Relaxed structures from a DFT study of S on Si's site next to interstitial N in Si (Fd-3m)

They can include metastable forms, forms that only their symmetry keeps from distorting, and reference structures, such as a clean host or a free molecule. Many lattices were held, and may come from another functional. Learned potentials proposed many of the starting structures, and made any amorphous part.

A supercell with the defect (1 N, 1 S and 215 Si atoms, charge +1), relaxed in r2SCAN:
217
Lattice="16.3327 0 0 0 0 16.3327 0 -16.3327 0" pbc="T T T"
Si 0.677 -15.656 0.669
Si 6.114 -15.655 0.669
Si 11.566 -15.649 0.685
Si 3.4 -12.933 0.675
Si 8.842 -12.934 0.68
Si 14.288 -12.945 0.66
Si 0.678 -10.219 0.669
Si 6.121 -10.212 0.684
Si 11.56 -10.245 0.707
Si 3.398 -7.491 0.68
Si 8.827 -7.506 0.705
Si 14.288 -7.513 0.709
Si 0.684 -4.767 0.685
Si 6.088 -4.773 0.707
Si 11.555 -4.778 0.702
Si 14.282 -2.051 0.684
Si 3.388 -2.045 0.66
Si 8.819 -2.045 0.709
Si 4.766 -14.289 2.034
Si 10.209 -14.284 2.044
Si 15.656 -14.289 2.025
Si 2.044 -11.566 2.034
Si 7.487 -11.569 2.043
Si 12.935 -11.593 2.039
Si 4.764 -8.846 2.043
Si 2.048 -6.124 2.044
Si 4.739 -3.398 2.039
Si 15.654 -3.404 2.039
Si 2.044 -0.677 2.025
Si 12.928 -0.679 2.039
Si 10.202 -8.864 2.052
Si 15.659 -8.863 2.054
Si 7.469 -6.131 2.052
Si 12.926 -6.137 2.052
Si 10.195 -3.406 2.052
Si 7.47 -0.674 2.054
Si 3.406 -15.652 3.39
Si 8.851 -15.647 3.405
Si 14.294 -15.643 3.385
Si 0.681 -12.926 3.39
Si 6.127 -12.93 3.401
Si 11.566 -12.922 3.403
Si 3.403 -10.205 3.401
Si 8.843 -10.215 3.416
Si 14.292 -10.23 3.396
Si 0.686 -7.482 3.405
Si 6.118 -7.49 3.417
Si 11.563 -7.5 3.406
Si 3.411 -4.767 3.403
Si 8.833 -4.77 3.406
Si 14.294 -4.767 3.398
Si 0.69 -2.039 3.385
Si 6.103 -2.041 3.396
Si 11.565 -2.039 3.398
Si 2.058 -14.275 4.74
Si 12.943 -14.267 4.739
Si 12.933 -8.868 4.749
Si 2.065 -3.39 4.739
Si 7.465 -3.399 4.749
Si 12.929 -3.404 4.746
Si 15.667 -0.666 4.733
Si 7.497 -14.282 4.764
Si 4.773 -11.56 4.758
Si 10.214 -11.563 4.777
Si 15.664 -11.567 4.762
Si 2.051 -8.836 4.764
Si 7.488 -8.845 4.772
Si 4.77 -6.119 4.777
Si 10.201 -6.132 4.757
Si 15.659 -6.113 4.766
Si 4.766 -0.669 4.762
Si 10.22 -0.673 4.766
Si 0.696 -15.637 6.092
Si 6.136 -15.646 6.119
Si 11.591 -15.606 6.1
Si 3.412 -12.921 6.115
Si 8.854 -12.926 6.135
Si 14.291 -12.918 6.117
Si 0.687 -10.196 6.119
Si 6.129 -10.204 6.13
Si 11.572 -10.2 6.139
Si 3.406 -7.479 6.135
Si 8.85 -7.483 6.135
Si 14.296 -7.506 6.095
Si 6.133 -4.761 6.139
Si 11.566 -4.767 6.101
Si 0.727 -4.742 6.1
Si 3.415 -2.042 6.117
Si 8.826 -2.036 6.095
Si 14.304 -2.029 6.079
Si 12.931 -6.148 7.433
Si 10.185 -3.402 7.433
Si 15.69 -3.366 7.429
Si 12.967 -0.643 7.429
Si 4.789 -14.269 7.469
Si 10.214 -14.296 7.491
Si 15.699 -14.256 7.456
Si 7.501 -11.554 7.492
Si 12.936 -11.569 7.491
Si 2.064 -11.544 7.469
Si 4.779 -8.832 7.492
Si 10.222 -8.825 7.504
Si 15.652 -8.845 7.482
Si 2.036 -6.119 7.491
Si 7.508 -6.111 7.504
Si 4.764 -3.397 7.491
Si 7.488 -0.68 7.482
Si 2.077 -0.634 7.456
Si 14.368 -4.807 8.701
Si 11.526 -1.964 8.702
Si 3.442 -15.633 8.833
Si 14.341 -15.607 8.806
Si 11.592 -12.954 8.847
Si 0.699 -12.891 8.833
Si 6.141 -12.918 8.846
Si 3.415 -10.192 8.847
Si 14.291 -10.202 8.848
Si 3.379 -4.74 8.847
Si 0.726 -1.992 8.806
Si 6.13 -2.042 8.848
Si 8.852 -15.666 8.853
Si 8.866 -10.199 8.857
Si 0.666 -7.48 8.853
Si 6.133 -7.467 8.857
Si 11.586 -7.455 8.866
Si 8.877 -4.747 8.866
Si 13.164 -3.168 9.774
S 15.796 -0.537 10.111
Si 7.491 -14.293 10.204
Si 12.956 -14.32 10.235
Si 2.095 -14.237 10.164
Si 10.223 -11.583 10.212
Si 15.657 -11.558 10.205
Si 4.787 -11.546 10.202
Si 2.04 -8.842 10.204
Si 7.514 -8.819 10.222
Si 12.929 -8.845 10.211
Si 4.75 -6.109 10.212
Si 15.626 -6.118 10.207
Si 2.013 -3.376 10.235
Si 7.488 -3.404 10.211
Si 4.774 -0.676 10.205
Si 10.214 -0.707 10.207
Si 10.277 -6.056 10.252
N 12.663 -3.67 11.358
Si 0.747 -15.585 11.515
Si 6.131 -15.652 11.571
Si 11.562 -15.678 11.571
Si 3.43 -12.903 11.57
Si 8.847 -12.934 11.569
Si 14.294 -12.919 11.566
Si 0.68 -10.202 11.571
Si 6.143 -10.19 11.571
Si 11.568 -10.208 11.572
Si 3.398 -7.486 11.569
Si 8.882 -7.451 11.583
Si 14.264 -7.481 11.586
Si 0.654 -4.771 11.571
Si 6.124 -4.765 11.572
Si 8.852 -2.069 11.586
Si 3.414 -2.039 11.566
Si 13.873 -2.46 11.787
Si 11.508 -4.825 11.877
Si 4.763 -14.293 12.924
Si 10.206 -14.299 12.925
Si 15.627 -14.321 12.899
Si 2.039 -11.57 12.924
Si 7.481 -11.576 12.928
Si 12.926 -11.569 12.933
Si 4.757 -8.852 12.928
Si 10.2 -8.862 12.943
Si 15.647 -8.842 12.929
Si 2.034 -6.127 12.925
Si 7.471 -6.133 12.943
Si 4.764 -3.407 12.933
Si 2.012 -0.706 12.899
Si 7.491 -0.685 12.929
Si 15.621 -3.471 12.965
Si 12.862 -0.712 12.965
Si 12.903 -6.246 13.066
Si 10.087 -3.429 13.066
Si 3.376 -15.652 14.264
Si 8.845 -15.658 14.295
Si 14.278 -15.693 14.275
Si 0.681 -12.956 14.264
Si 6.119 -12.934 14.291
Si 11.565 -12.939 14.285
Si 3.398 -10.214 14.291
Si 8.834 -10.222 14.294
Si 14.289 -10.212 14.292
Si 0.675 -7.488 14.295
Si 6.111 -7.498 14.294
Si 3.394 -4.767 14.285
Si 0.639 -2.054 14.275
Si 6.121 -2.044 14.292
Si 11.537 -7.575 14.385
Si 8.758 -4.796 14.385
Si 14.276 -4.823 14.354
Si 11.509 -2.057 14.354
Si 2.037 -14.295 15.643
Si 7.482 -14.293 15.649
Si 12.928 -14.307 15.632
Si 15.652 -11.587 15.631
Si 2.039 -8.85 15.649
Si 2.025 -3.405 15.632
Si 4.746 -0.681 15.632
Si 4.762 -11.571 15.651
Si 10.204 -11.58 15.651
Si 7.479 -8.854 15.654
Si 12.93 -8.9 15.705
Si 15.657 -6.155 15.694
Si 4.753 -6.129 15.651
Si 10.186 -6.147 15.69
Si 7.433 -3.402 15.705
Si 12.913 -3.419 15.674
Si 10.177 -0.676 15.694
Si 15.641 -0.692 15.653
